Relaxed structures from a DFT study of interstitial Cu at the Σ19 (331)[1-10] symmetric tilt grain boundary in diamond-cubic Si

They can include metastable forms and reference structures, such as a clean host or a free molecule. Learned potentials proposed many of the starting structures, and made any amorphous part.

A periodic cell (CuSi156, net moment 0.2 μB), relaxed in r2SCAN:
157
Lattice="5.7745 8.3901 0 -5.7745 8.3901 0 0 0 32.5489" pbc="T T T"
Si -3.857 8.792 1.178
Si -0.008 8.793 1.178
Si 3.842 8.794 1.179
Si -1.933 7.521 1.641
Si 1.917 7.521 1.64
Si -0.008 15.911 1.64
Si -0.008 3.565 2.189
Si -1.933 11.955 2.188
Si 1.917 11.955 2.19
Si -3.858 10.656 2.583
Si -0.008 10.657 2.585
Si 3.842 10.656 2.587
Si -1.932 6.589 3.736
Si 1.917 6.59 3.736
Si -0.008 14.979 3.736
Si -0.008 5.253 3.89
Si -1.933 13.643 3.888
Si 1.917 13.643 3.891
Si -3.857 9.746 4.794
Si -0.008 9.748 4.797
Si 3.842 9.748 4.8
Si -0.007 0.038 5.171
Si -1.933 8.428 5.17
Si 1.917 8.429 5.171
Si -0.007 4.383 6.087
Si -1.933 12.773 6.083
Si 1.917 12.774 6.088
Si -1.932 3.072 6.425
Si 1.918 3.07 6.417
Si -0.008 11.462 6.422
Si -1.932 7.53 7.331
Si 1.917 7.531 7.332
Si -0.008 15.919 7.332
Si -3.857 6.197 7.619
Si -0.008 6.196 7.617
Si 3.841 6.196 7.611
Si -3.856 10.585 8.611
Si -0.009 10.589 8.619
Si 3.842 10.59 8.624
Si -0.007 0.866 8.908
Si -1.932 9.255 8.908
Si 1.917 9.258 8.908
Si -0.007 5.322 9.816
Si -1.935 13.71 9.806
Si 1.918 13.713 9.818
Si 1.916 4.005 10.136
Si -0.009 12.402 10.147
Si -1.931 4.01 10.156
Si -1.93 8.356 11.071
Si 1.914 8.363 11.07
Si -0.006 16.747 11.069
Si -3.856 7.039 11.443
Si -0.006 7.038 11.442
Si 3.84 7.044 11.421
Si 1.916 3.128 12.324
Si -0.01 11.537 12.343
Si -1.931 3.145 12.357
Si -0.01 1.801 12.509
Si -1.93 10.194 12.508
Si 1.915 10.204 12.506
Si 3.848 6.137 13.641
Si -3.855 6.133 13.656
Si -0.003 6.133 13.656
Si 1.923 4.824 14.019
Si -0.005 13.223 14.047
Si -1.929 4.833 14.056
Si 0.028 0.898 14.623
Si -1.929 9.269 14.61
Si 1.893 9.291 14.612
Si 3.837 8.045 15.044
Si -3.844 7.991 15.076
Si -0.007 7.992 15.076
Si 0.002 2.544 16.264
Si -1.934 3.851 16.264
Si 1.97 3.886 16.264
Cu 3.286 5.996 16.265
Si -1.92 10.894 16.264
Si 1.911 10.92 16.264
Si -0.028 12.26 16.264
Si -3.844 7.991 17.451
Si -0.006 7.992 17.452
Si 3.837 8.045 17.484
Si 0.028 0.898 17.905
Si -1.928 9.268 17.917
Si 1.893 9.291 17.916
Si -1.929 4.833 18.472
Si 1.923 4.824 18.509
Si -0.005 13.223 18.481
Si -3.854 6.133 18.872
Si -0.003 6.133 18.872
Si 3.848 6.137 18.887
Si -0.01 1.801 20.019
Si -1.93 10.193 20.02
Si 1.915 10.204 20.021
Si -1.931 3.145 20.171
Si 1.916 3.128 20.205
Si -0.01 11.537 20.185
Si -3.856 7.039 21.085
Si -0.006 7.038 21.085
Si 3.84 7.044 21.107
Si -1.93 8.356 21.457
Si 1.914 8.363 21.458
Si -0.006 16.747 21.458
Si -1.931 4.01 22.372
Si 1.916 4.005 22.392
Si -0.009 12.402 22.381
Si -0.007 5.322 22.712
Si -1.935 13.71 22.722
Si 1.918 13.713 22.71
Si -0.007 0.866 23.62
Si -1.932 9.255 23.62
Si 1.917 9.258 23.62
Si -3.856 10.585 23.917
Si -0.009 10.589 23.909
Si 3.842 10.589 23.904
Si -3.857 6.197 24.909
Si -0.008 6.196 24.91
Si 3.841 6.196 24.917
Si -1.932 7.53 25.197
Si 1.917 7.531 25.196
Si -0.008 15.92 25.196
Si -1.932 3.072 26.103
Si 1.918 3.069 26.111
Si -0.008 11.462 26.106
Si -0.007 4.383 26.441
Si -1.933 12.773 26.445
Si 1.917 12.774 26.44
Si -0.007 0.038 27.357
Si -1.933 8.429 27.358
Si 1.917 8.429 27.357
Si -3.858 9.746 27.735
Si -0.008 9.748 27.731
Si 3.842 9.748 27.728
Si -0.008 5.253 28.637
Si -1.933 13.643 28.64
Si 1.917 13.644 28.637
Si -1.933 6.589 28.792
Si 1.917 6.59 28.792
Si -0.009 14.979 28.792
Si -3.858 10.656 29.945
Si -0.008 10.657 29.943
Si 3.842 10.656 29.941
Si -0.008 3.565 30.338
Si -1.933 11.955 30.34
Si 1.917 11.955 30.338
Si -1.933 7.521 30.887
Si 1.917 7.522 30.888
Si -0.008 15.911 30.887
Si -0.008 8.793 31.35
Si 3.842 8.794 31.349
Si -3.857 8.793 31.35
Si -0.009 4.56 32.538
Si -1.933 5.895 32.538
Si 1.917 5.895 32.538
Si -1.933 12.95 32.538
Si 1.917 12.95 32.538
Si -0.008 14.285 32.538

A periodic cell (CuSi156, net moment 0.2 μB), relaxed in r2SCAN:
157
Lattice="5.7745 8.3901 0 -5.7745 8.3901 0 0 0 32.5489" pbc="T T T"
Si -0.002 4.557 0.001
Si -1.926 5.891 0
Si 1.923 5.891 0
Si -1.927 12.946 -0.001
Si 1.923 12.946 -0.001
Si -3.851 8.786 1.189
Si -0.002 8.787 1.19
Si 3.849 8.786 1.189
Si -0.001 15.903 1.647
Si -1.926 7.515 1.652
Si 1.923 7.515 1.652
Si -0.001 3.558 2.2
Si -1.927 11.947 2.198
Si 1.924 11.947 2.198
Si -3.851 10.649 2.596
Si -0.001 10.649 2.598
Si 3.848 10.649 2.596
Si -1.926 6.58 3.747
Si 1.923 6.58 3.747
Si -0.001 14.966 3.739
Si -0.001 5.244 3.903
Si -1.927 13.633 3.899
Si 1.924 13.633 3.899
Si -3.851 9.735 4.807
Si -0.001 9.737 4.81
Si 3.849 9.736 4.807
Si -0.001 0.024 5.171
Si -1.926 8.418 5.183
Si 1.924 8.418 5.183
Si -0.001 4.372 6.1
Si -1.927 12.759 6.095
Si 1.925 12.759 6.095
Si -1.925 3.058 6.432
Si 1.923 3.058 6.432
Si -0.001 11.45 6.436
Si -1.926 7.518 7.344
Si 1.924 7.518 7.344
Si -0.001 15.895 7.325
Si -3.847 6.18 7.624
Si -0.001 6.186 7.629
Si 3.845 6.181 7.625
Si -3.852 10.572 8.629
Si -0.001 10.576 8.635
Si 3.85 10.572 8.629
Si 0 0.846 8.887
Si -1.926 9.243 8.922
Si 1.924 9.244 8.921
Si -0.001 5.318 9.83
Si -1.931 13.688 9.819
Si 1.93 13.688 9.819
Si -1.916 3.995 10.152
Si 1.914 3.996 10.152
Si -0.001 12.386 10.166
Si 0 16.657 11.009
Si -1.924 8.351 11.085
Si 1.923 8.351 11.085
Si -3.833 7.011 11.438
Si 3.833 7.011 11.437
Si -0.001 7.034 11.46
Si -1.93 3.127 12.347
Si 1.929 3.128 12.347
Si -0.001 1.708 12.426
Si -0.001 11.531 12.367
Si -1.92 10.186 12.531
Si 1.919 10.186 12.532
Si -3.885 6.154 13.663
Si -0.001 6.161 13.686
Si 3.884 6.154 13.662
Cu 0.003 3.417 14.025
Si -1.951 4.867 14.095
Si 1.951 4.869 14.096
Si -0.001 13.213 14.075
Si 0 0.864 14.598
Si -1.927 9.276 14.635
Si 1.924 9.276 14.635
Si -3.846 8.008 15.091
Si -0.001 8.013 15.107
Si 3.843 8.008 15.09
Si -0.002 2.54 16.306
Si -1.944 3.874 16.315
Si 1.941 3.875 16.314
Si -1.927 10.906 16.285
Si 1.924 10.906 16.285
Si -0.002 12.239 16.285
Si -3.844 8.001 17.464
Si -0.002 8.007 17.479
Si 3.842 8 17.464
Si -0.001 0.861 17.922
Si -1.926 9.276 17.933
Si 1.924 9.276 17.933
Si -1.934 4.852 18.515
Si 1.93 4.853 18.515
Si -0.002 13.231 18.488
Si -3.859 6.149 18.889
Si -0.002 6.145 18.892
Si 3.856 6.148 18.889
Si -0.002 1.821 20.015
Si -1.927 10.207 20.031
Si 1.924 10.206 20.031
Si -1.928 3.152 20.195
Si 1.925 3.152 20.194
Si -0.002 11.542 20.187
Si -3.854 7.054 21.099
Si -0.002 7.051 21.102
Si 3.851 7.054 21.099
Si -1.927 8.369 21.469
Si 1.924 8.368 21.469
Si -0.002 16.766 21.463
Si -1.926 4.019 22.391
Si 1.923 4.019 22.391
Si -0.002 12.409 22.385
Si -0.002 5.332 22.724
Si -1.926 13.722 22.72
Si 1.923 13.722 22.72
Si -0.002 0.878 23.627
Si -1.927 9.264 23.63
Si 1.923 9.264 23.63
Si -3.851 10.597 23.92
Si -0.002 10.597 23.916
Si 3.847 10.597 23.92
Si -3.851 6.203 24.919
Si -0.002 6.203 24.922
Si 3.848 6.203 24.919
Si -1.927 7.536 25.206
Si 1.924 7.536 25.206
Si -0.001 15.928 25.201
Si -1.927 3.077 26.117
Si 1.923 3.077 26.117
Si -0.002 11.467 26.114
Si -1.926 12.779 26.45
Si 1.923 12.779 26.45
Si -0.002 4.388 26.452
Si -0.002 0.042 27.364
Si -1.927 8.432 27.367
Si 1.924 8.432 27.367
Si -3.851 9.75 27.74
Si -0.002 9.75 27.739
Si 3.848 9.75 27.74
Si -0.002 5.255 28.649
Si -1.926 13.646 28.647
Si 1.923 13.646 28.647
Si -1.927 6.591 28.802
Si 1.923 6.591 28.802
Si -0.002 14.982 28.8
Si -3.851 10.656 29.953
Si -0.002 10.656 29.952
Si 3.848 10.655 29.953
Si -0.002 3.564 30.349
Si -1.927 11.955 30.347
Si 1.923 11.955 30.347
Si -1.926 7.52 30.899
Si 1.923 7.52 30.899
Si -0.001 15.911 30.896
Si -3.851 8.792 31.361
Si -0.002 8.792 31.361
Si 3.848 8.792 31.36
Si -0.002 14.28 32.544

A periodic cell (CuSi156, net moment 0.2 μB), relaxed in r2SCAN:
157
Lattice="5.7745 8.3901 0 -5.7745 8.3901 0 0 0 32.5489" pbc="T T T"
Si 0 4.558 0
Si -1.925 5.892 0
Si 1.924 5.892 0.003
Si -1.925 12.948 0.008
Si 1.925 12.948 0
Si 0 14.282 0.003
Si -3.849 8.79 1.19
Si 0 8.79 1.19
Si 3.85 8.791 1.189
Si -1.925 7.518 1.652
Si 1.924 7.519 1.652
Si 0 15.909 1.652
Si 0 3.563 2.201
Si -1.925 11.953 2.205
Si 1.925 11.953 2.201
Si -3.85 10.654 2.597
Si 0 10.654 2.597
Si 3.85 10.654 2.597
Si -1.925 6.586 3.747
Si 1.925 6.587 3.748
Si 0 14.977 3.748
Si 0 5.251 3.902
Si -1.925 13.642 3.904
Si 1.925 13.641 3.902
Si -3.85 9.745 4.809
Si 0 9.745 4.809
Si 3.85 9.746 4.811
Si 0 0.036 5.183
Si -1.925 8.426 5.182
Si 1.925 8.427 5.183
Si 0 4.381 6.099
Si -1.925 12.771 6.1
Si 1.925 12.771 6.099
Si -1.925 3.07 6.436
Si 1.925 3.07 6.434
Si 0 11.46 6.434
Si -1.925 7.528 7.342
Si 1.925 7.529 7.343
Si 0 15.919 7.343
Si -3.85 6.195 7.628
Si 0 6.195 7.628
Si 3.85 6.195 7.628
Si -3.85 10.586 8.631
Si 0 10.586 8.631
Si 3.85 10.586 8.635
Si 0 0.863 8.921
Si -1.925 9.253 8.919
Si 1.925 9.253 8.921
Si 0 5.321 9.827
Si -1.925 13.711 9.825
Si 1.925 13.711 9.826
Si -1.925 4.01 10.164
Si 1.925 4.009 10.159
Si 0 12.399 10.159
Si -1.925 8.355 11.08
Si 1.924 8.356 11.082
Si 0 16.746 11.082
Si 3.849 7.037 11.45
Si -3.849 7.036 11.452
Si 0 7.036 11.452
Si -1.925 3.141 12.362
Si 1.926 3.139 12.354
Si -0.002 11.53 12.353
Si 0 1.806 12.516
Si -1.925 10.193 12.516
Si 1.924 10.197 12.516
Si -3.849 6.128 13.665
Si 0 6.128 13.666
Si 3.85 6.125 13.659
Si 1.925 4.827 14.049
Si 0 13.217 14.049
Si -1.925 4.829 14.064
Si 0.002 0.874 14.614
Si -1.924 9.26 14.613
Si 1.923 9.265 14.613
Si -3.851 7.991 15.076
Si 0.002 7.992 15.076
Si 3.849 7.995 15.062
Si 1.921 3.831 16.245
Si 0.004 12.222 16.244
Si -0.001 2.503 16.263
Si -1.925 3.836 16.265
Si -1.924 10.894 16.258
Si 1.925 10.893 16.263
Si 3.849 8.02 17.434
Si -3.85 7.993 17.452
Si 0.002 7.993 17.452
Si 0.004 0.876 17.911
Si -1.923 9.264 17.906
Si 1.92 9.268 17.913
Si 1.913 4.818 18.446
Si 0.012 13.21 18.445
Si -1.925 4.827 18.465
Si 3.85 6.135 18.827
Si -3.846 6.131 18.863
Si -0.003 6.13 18.863
Si -0.046 1.775 20.021
Si -1.926 10.179 20.007
Si 1.966 10.167 20.023
Si -1.927 3.149 20.179
Si 1.888 3.107 20.156
Si 0.031 11.501 20.157
Cu -1.932 12.855 20.619
Si -3.847 7.029 21.079
Si -0.002 7.029 21.079
Si 3.85 7.029 21.096
Si -1.925 8.35 21.456
Si 1.923 8.339 21.467
Si 0.004 16.729 21.467
Si -1.924 4.003 22.38
Si 1.918 3.998 22.396
Si 0.008 12.389 22.397
Si -0.003 5.323 22.713
Si 1.93 13.713 22.714
Si -1.924 13.733 22.816
Si -0.002 0.858 23.625
Si -1.925 9.242 23.621
Si 1.927 9.247 23.625
Si -3.848 10.571 23.917
Si -0.001 10.571 23.918
Si 3.849 10.582 23.909
Si -3.85 6.188 24.915
Si 0.001 6.188 24.916
Si 3.85 6.217 25.001
Si -1.924 7.522 25.203
Si 1.911 7.536 25.216
Si 0.014 15.927 25.216
Si -1.925 3.065 26.109
Si 1.924 3.062 26.114
Si 0.002 11.452 26.114
Si 0 4.376 26.447
Si 1.925 12.767 26.447
Si -1.924 12.756 26.473
Si 0.003 0.039 27.377
Si -1.925 8.423 27.366
Si 1.921 8.429 27.377
Si -3.846 9.745 27.746
Si -0.004 9.745 27.747
Si 3.85 9.745 27.74
Si 0 5.247 28.645
Si 1.925 13.637 28.645
Si -1.925 13.637 28.662
Si -1.925 6.584 28.801
Si 1.924 6.584 28.805
Si 0.001 14.974 28.805
Si -3.848 10.654 29.958
Si -0.002 10.654 29.958
Si 3.85 10.653 29.953
Si 0 3.562 30.349
Si 1.925 11.952 30.349
Si -1.925 11.952 30.362
Si -1.925 7.518 30.897
Si 1.925 7.517 30.9
Si 0 15.908 30.9
Si -3.85 8.789 31.362
Si 0 8.789 31.362
Si 3.85 8.79 31.36

A periodic cell (CuSi156, net moment 0.2 μB), relaxed in r2SCAN:
157
Lattice="5.7745 8.3901 0 -5.7745 8.3901 0 0 0 32.5489" pbc="T T T"
Si -0.003 4.555 0.005
Si -1.928 5.89 0.005
Si 1.921 5.89 0.005
Si -1.928 12.946 0.005
Si 1.922 12.946 0.005
Si -0.003 14.28 0.005
Si -3.853 8.789 1.194
Si -0.003 8.787 1.193
Si 3.847 8.789 1.194
Si -1.928 7.516 1.656
Si 1.922 7.516 1.656
Si -0.003 15.907 1.656
Si -0.003 3.56 2.205
Si -1.928 11.95 2.203
Si 1.922 11.95 2.205
Si -3.853 10.652 2.601
Si -0.003 10.651 2.598
Si 3.847 10.652 2.602
Si -1.928 6.584 3.751
Si 1.922 6.584 3.751
Si -0.003 14.975 3.751
Si -0.003 5.248 3.906
Si -1.928 13.638 3.903
Si 1.921 13.638 3.906
Si -3.852 9.743 4.813
Si -0.003 9.741 4.808
Si 3.846 9.743 4.816
Si -0.003 0.034 5.186
Si -1.928 8.424 5.186
Si 1.921 8.423 5.186
Si -0.003 4.378 6.103
Si -1.928 12.768 6.098
Si 1.921 12.768 6.102
Si -1.928 3.067 6.441
Si 1.922 3.067 6.437
Si -0.004 11.455 6.431
Si -1.928 7.525 7.346
Si 1.922 7.524 7.347
Si -0.003 15.916 7.347
Si -3.853 6.191 7.633
Si -0.004 6.191 7.634
Si 3.847 6.191 7.626
Si -3.852 10.584 8.634
Si -0.005 10.58 8.625
Si 3.846 10.585 8.639
Si -0.003 0.863 8.924
Si -1.929 9.25 8.923
Si 1.921 9.251 8.923
Si -0.004 5.317 9.833
Si -1.925 13.705 9.821
Si 1.921 13.707 9.831
Si -0.002 12.389 10.149
Si -1.929 4.005 10.171
Si 1.924 4.007 10.162
Si -1.93 8.351 11.085
Si 1.919 8.352 11.085
Si -0.001 16.748 11.086
Si 3.848 7.039 11.435
Si -3.855 7.033 11.458
Si -0.005 7.034 11.458
Si -0.003 11.512 12.336
Si -1.931 3.14 12.372
Si 1.924 3.143 12.359
Si -0.002 1.81 12.522
Si -1.931 10.188 12.523
Si 1.923 10.186 12.524
Si -3.859 6.128 13.671
Si -0.007 6.129 13.672
Si 3.84 6.132 13.656
Si -0.009 13.207 14.032
Si -1.933 4.828 14.072
Si 1.918 4.828 14.063
Si 0.023 0.894 14.627
Si -1.932 9.264 14.626
Si 1.886 9.284 14.639
Si -3.853 7.986 15.092
Si -0.016 7.986 15.092
Si 3.852 8.041 15.057
Si -0.002 2.524 16.28
Si -1.931 3.846 16.28
Si 1.934 3.863 16.28
Si -1.945 10.89 16.28
Si 1.908 10.929 16.28
Si -0.061 12.272 16.28
Cu -1.354 14.39 16.275
Si -3.853 7.986 17.468
Si -0.016 7.986 17.467
Si 3.852 8.039 17.5
Si 0.023 0.894 17.932
Si -1.931 9.264 17.933
Si 1.887 9.284 17.92
Si -1.933 4.828 18.488
Si 1.918 4.828 18.496
Si -0.009 13.207 18.528
Si -3.859 6.128 18.888
Si -0.007 6.129 18.887
Si 3.84 6.132 18.902
Si -0.002 1.809 20.037
Si -1.931 10.188 20.036
Si 1.923 10.186 20.035
Si -1.931 3.14 20.187
Si 1.924 3.143 20.2
Si -0.003 11.512 20.223
Si -3.855 7.033 21.102
Si -0.005 7.034 21.101
Si 3.848 7.039 21.123
Si -1.93 8.351 21.474
Si 1.919 8.351 21.475
Si -0.001 16.748 21.473
Si -1.929 4.005 22.388
Si 1.924 4.007 22.398
Si -0.002 12.389 22.41
Si -0.004 5.317 22.726
Si -1.925 13.704 22.738
Si 1.921 13.707 22.728
Si -0.003 0.862 23.635
Si -1.929 9.25 23.636
Si 1.921 9.251 23.636
Si -3.852 10.584 23.925
Si -0.005 10.58 23.935
Si 3.846 10.584 23.92
Si -3.853 6.191 24.926
Si -0.004 6.191 24.925
Si 3.847 6.191 24.933
Si -1.928 7.525 25.213
Si 1.922 7.524 25.212
Si -0.003 15.916 25.212
Si -1.928 3.067 26.119
Si 1.922 3.067 26.122
Si -0.004 11.454 26.129
Si -0.003 4.378 26.456
Si -1.928 12.768 26.461
Si 1.921 12.768 26.457
Si -0.003 0.034 27.373
Si -1.928 8.423 27.374
Si 1.921 8.423 27.373
Si -3.853 9.743 27.747
Si 3.846 9.742 27.744
Si -0.003 9.741 27.751
Si -0.003 5.249 28.653
Si -1.928 13.638 28.656
Si 1.921 13.639 28.653
Si -1.928 6.584 28.808
Si 1.922 6.584 28.808
Si -0.003 14.975 28.808
Si -3.853 10.652 29.959
Si -0.003 10.651 29.961
Si 3.846 10.651 29.957
Si -0.003 3.56 30.354
Si -1.928 11.95 30.355
Si 1.922 11.95 30.354
Si -1.928 7.516 30.903
Si 1.922 7.516 30.903
Si -0.003 15.907 30.903
Si -3.853 8.789 31.366
Si -0.003 8.788 31.366
Si 3.847 8.789 31.365

A periodic cell (CuSi156, net moment 0.2 μB), relaxed in r2SCAN:
157
Lattice="5.7745 8.3901 0 -5.7745 8.3901 0 0 0 32.5489" pbc="T T T"
Si -0.009 4.559 0.015
Si -1.934 5.893 0.016
Si 1.916 5.893 0.016
Si -1.933 12.949 0.015
Si 1.916 12.949 0.016
Si -0.009 14.283 0.016
Si -3.859 8.791 1.201
Si -0.009 8.791 1.205
Si 3.841 8.791 1.205
Si -1.934 7.52 1.666
Si 1.916 7.519 1.667
Si -0.008 15.91 1.666
Si -0.009 3.563 2.214
Si -1.933 11.953 2.214
Si 1.916 11.953 2.217
Si -3.858 10.653 2.606
Si -0.009 10.654 2.613
Si 3.841 10.655 2.613
Si -1.934 6.586 3.761
Si 1.916 6.586 3.763
Si -0.009 14.976 3.761
Si -0.009 5.251 3.914
Si -1.934 13.641 3.914
Si 1.916 13.641 3.918
Si -3.858 9.741 4.816
Si -0.009 9.745 4.826
Si 3.841 9.745 4.825
Si -0.009 0.035 5.196
Si -1.933 8.425 5.197
Si 1.916 8.427 5.195
Si -0.009 4.38 6.109
Si -1.933 12.77 6.109
Si 1.916 12.77 6.116
Si 1.916 3.069 6.431
Si -1.933 3.069 6.452
Si -0.01 11.459 6.452
Si -1.933 7.522 7.356
Si 1.916 7.529 7.356
Si -0.009 15.912 7.355
Si -3.858 6.193 7.647
Si -0.007 6.194 7.634
Si 3.839 6.194 7.635
Si -3.858 10.551 8.608
Si -0.009 10.589 8.651
Si 3.841 10.588 8.652
Si -0.013 0.857 8.927
Si -1.929 9.248 8.927
Si 1.915 9.255 8.931
Si -0.016 5.324 9.834
Si -1.927 13.714 9.835
Si 1.916 13.713 9.846
Si 1.915 3.981 10.14
Si -1.937 4.007 10.185
Si -0.005 12.398 10.185
Si -5.738 8.386 11.1
Si -1.978 8.386 11.101
Si 1.916 8.369 11.098
Si -3.858 7.029 11.482
Si -0.042 7.066 11.466
Si 3.876 7.068 11.465
Cu 1.921 5.675 11.918
Si -1.936 3.147 12.385
Si 1.915 3.15 12.399
Si -0.007 11.537 12.385
Si 1.915 10.199 12.546
Si -0.011 1.82 12.55
Si -1.933 10.21 12.551
Si -3.859 6.131 13.699
Si -0.015 6.135 13.711
Si 3.844 6.134 13.71
Si -1.939 4.825 14.094
Si -0.007 13.216 14.094
Si 1.914 4.812 14.177
Si -0.005 0.874 14.644
Si -1.938 9.265 14.644
Si 1.916 9.269 14.642
Si -3.858 7.993 15.107
Si -0.01 8.005 15.108
Si 3.841 8.004 15.107
Si -0.018 2.491 16.304
Si -1.934 3.835 16.298
Si -1.927 10.883 16.303
Si 1.914 10.892 16.297
Si -0.011 12.227 16.298
Si 1.914 3.806 16.372
Si -3.859 7.988 17.483
Si -0.005 7.988 17.486
Si 3.835 7.987 17.485
Si 1.915 9.263 17.948
Si -0.012 0.862 17.951
Si -1.932 9.254 17.951
Si -1.934 4.827 18.501
Si 1.915 4.825 18.543
Si -0.01 13.217 18.501
Si -3.859 6.126 18.895
Si -0.011 6.128 18.902
Si 3.841 6.127 18.902
Si -0.011 1.799 20.047
Si -1.933 10.189 20.047
Si 1.915 10.194 20.046
Si -1.934 3.138 20.202
Si 1.915 3.13 20.224
Si -0.01 11.529 20.203
Si -3.859 7.034 21.11
Si -0.01 7.035 21.114
Si 3.841 7.035 21.114
Si -1.935 8.353 21.486
Si 1.916 8.355 21.482
Si -0.009 16.743 21.485
Si -1.933 4.008 22.4
Si 1.916 4.005 22.414
Si -0.009 12.398 22.4
Si -0.009 5.319 22.739
Si -1.934 13.709 22.739
Si 1.916 13.71 22.736
Si -0.009 0.862 23.646
Si -1.934 9.252 23.646
Si 1.916 9.253 23.644
Si -3.859 10.583 23.94
Si -0.009 10.586 23.931
Si 3.841 10.586 23.931
Si -3.858 6.194 24.935
Si -0.009 6.194 24.937
Si 3.841 6.194 24.937
Si -1.934 7.527 25.223
Si 1.916 7.528 25.222
Si -0.009 15.917 25.223
Si -1.934 3.07 26.129
Si 1.916 3.069 26.134
Si -0.009 11.46 26.129
Si -0.009 4.381 26.467
Si -1.934 12.771 26.467
Si 1.916 12.771 26.466
Si -0.009 0.036 27.384
Si -1.933 8.427 27.384
Si 1.916 8.427 27.383
Si -3.858 9.745 27.758
Si -0.009 9.746 27.755
Si 3.841 9.746 27.755
Si -0.009 5.252 28.663
Si -1.934 13.642 28.663
Si 1.916 13.642 28.663
Si -1.933 6.587 28.818
Si 1.916 6.588 28.819
Si -0.009 14.977 28.818
Si -3.858 10.655 29.969
Si -0.009 10.655 29.968
Si 3.841 10.655 29.968
Si -0.009 3.564 30.364
Si -1.934 11.954 30.364
Si 1.916 11.954 30.365
Si -1.933 7.519 30.914
Si 1.916 7.52 30.914
Si -0.009 15.909 30.913
Si -3.858 8.791 31.374
Si -0.009 8.792 31.376
Si 3.841 8.792 31.376

A periodic cell (CuSi156), relaxed in r2SCAN:
157
Lattice="5.7745 8.3901 0 -5.7745 8.3901 0 0 0 32.5489" pbc="T T T"
Si 1.936 5.884 -0.002
Si 0.011 14.274 -0.002
Si -3.839 8.783 1.183
Si 0.012 8.784 1.183
Si 3.861 8.783 1.185
Si -1.913 7.513 1.641
Si 1.936 7.513 1.647
Si 0.012 15.903 1.647
Si 0.011 3.557 2.197
Si -1.913 11.947 2.198
Si 1.937 11.947 2.197
Si -3.839 10.647 2.591
Si 0.012 10.647 2.591
Si 3.861 10.647 2.594
Si -1.913 6.58 3.735
Si 1.936 6.581 3.744
Si 0.012 14.971 3.743
Si 0.011 5.245 3.898
Si -1.913 13.636 3.899
Si 1.937 13.636 3.898
Si -3.839 9.739 4.804
Si 0.013 9.739 4.804
Si 3.861 9.739 4.807
Si 0.011 0.03 5.18
Si -1.913 8.419 5.168
Si 1.937 8.42 5.18
Si 0.011 4.377 6.096
Si -1.913 12.768 6.097
Si 1.938 12.767 6.096
Si -1.913 3.064 6.434
Si 1.936 3.066 6.427
Si 0.013 11.456 6.428
Si -1.912 7.51 7.322
Si 1.937 7.523 7.343
Si 0.011 15.912 7.343
Si -3.841 6.188 7.629
Si 0.015 6.188 7.629
Si 3.861 6.188 7.63
Si -3.849 10.588 8.626
Si 0.023 10.588 8.626
Si 3.861 10.581 8.634
Si 0.011 0.856 8.922
Si 1.937 9.246 8.922
Si -1.913 9.263 8.86
Si 0.01 5.31 9.826
Si -1.914 13.707 9.829
Si 1.938 13.701 9.827
Si -1.914 4.001 10.167
Si 1.937 4.003 10.163
Si 0.01 12.394 10.164
Si -1.913 8.381 11.022
Si 1.948 8.361 11.09
Si -0.001 16.751 11.09
Si -3.861 7.026 11.453
Si 0.033 7.026 11.451
Si 3.86 7.028 11.458
Si -1.915 3.143 12.365
Si 1.936 3.124 12.355
Si 0.007 11.515 12.357
Si 0.004 1.803 12.531
Si -1.915 10.193 12.51
Si 1.94 10.194 12.531
Cu -1.92 7.242 13.13
Si -3.917 6.081 13.707
Si 0.082 6.084 13.707
Si 3.858 6.129 13.673
Si -1.916 4.815 14.085
Si 1.992 4.769 14.081
Si -0.051 13.159 14.084
Si -0.004 0.871 14.626
Si -1.914 9.251 14.621
Si 1.947 9.261 14.626
Si -3.87 7.978 15.096
Si 0.038 7.98 15.097
Si 3.859 7.983 15.092
Si 0.003 2.494 16.279
Si -1.918 3.834 16.298
Si 1.934 3.809 16.292
Si -1.92 10.865 16.301
Si 1.936 10.883 16.279
Si 0.004 12.198 16.291
Si -3.845 7.975 17.474
Si 0.012 7.977 17.475
Si 3.858 7.981 17.465
Si 0.008 0.86 17.925
Si -1.917 9.231 17.937
Si 1.934 9.251 17.925
Si -1.916 4.82 18.496
Si 1.938 4.813 18.487
Si 0.003 13.203 18.487
Si -3.847 6.112 18.881
Si 0.014 6.113 18.881
Si 3.858 6.119 18.878
Si 0.009 1.79 20.024
Si -1.916 10.179 20.027
Si 1.933 10.181 20.025
Si -1.916 3.125 20.188
Si 1.934 3.124 20.185
Si 0.007 11.514 20.185
Si -3.844 7.024 21.093
Si 0.011 7.024 21.093
Si 3.858 7.025 21.092
Si -1.916 8.34 21.463
Si 1.934 8.344 21.464
Si 0.008 16.734 21.463
Si -1.916 3.997 22.383
Si 1.934 3.996 22.382
Si 0.009 12.386 22.382
Si 0.01 5.309 22.718
Si -1.916 13.699 22.717
Si 1.933 13.699 22.718
Si 0.009 0.853 23.625
Si -1.916 9.241 23.624
Si 1.934 9.243 23.625
Si -3.84 10.574 23.912
Si 0.009 10.574 23.912
Si 3.859 10.576 23.913
Si -3.84 6.184 24.916
Si 0.01 6.184 24.916
Si 3.859 6.184 24.915
Si -1.915 7.517 25.202
Si 1.934 7.518 25.202
Si 0.009 15.908 25.202
Si -1.915 3.06 26.111
Si 1.935 3.059 26.11
Si 0.009 11.45 26.11
Si 0.01 4.372 26.446
Si -1.915 12.762 26.446
Si 1.934 12.762 26.446
Si 0.01 0.027 27.364
Si -1.915 8.417 27.363
Si 1.935 8.417 27.364
Si -3.84 9.736 27.736
Si 0.01 9.736 27.736
Si 3.86 9.736 27.737
Si 0.01 5.242 28.643
Si -1.915 13.632 28.643
Si 1.935 13.632 28.643
Si -1.915 6.578 28.798
Si 1.935 6.578 28.8
Si 0.01 14.968 28.8
Si -3.839 10.646 29.948
Si 0.011 10.646 29.948
Si 3.86 10.646 29.949
Si 0.011 3.555 30.344
Si -1.914 11.945 30.345
Si 1.935 11.945 30.345
Si -1.914 7.512 30.893
Si 1.936 7.511 30.896
Si 0.01 15.901 30.895
Si -3.839 8.782 31.356
Si 0.011 8.782 31.356
Si 3.861 8.783 31.358
Si 0.011 4.551 32.545
Si -1.914 5.884 32.543
Si -1.914 12.941 32.545
Si 1.936 12.941 32.545
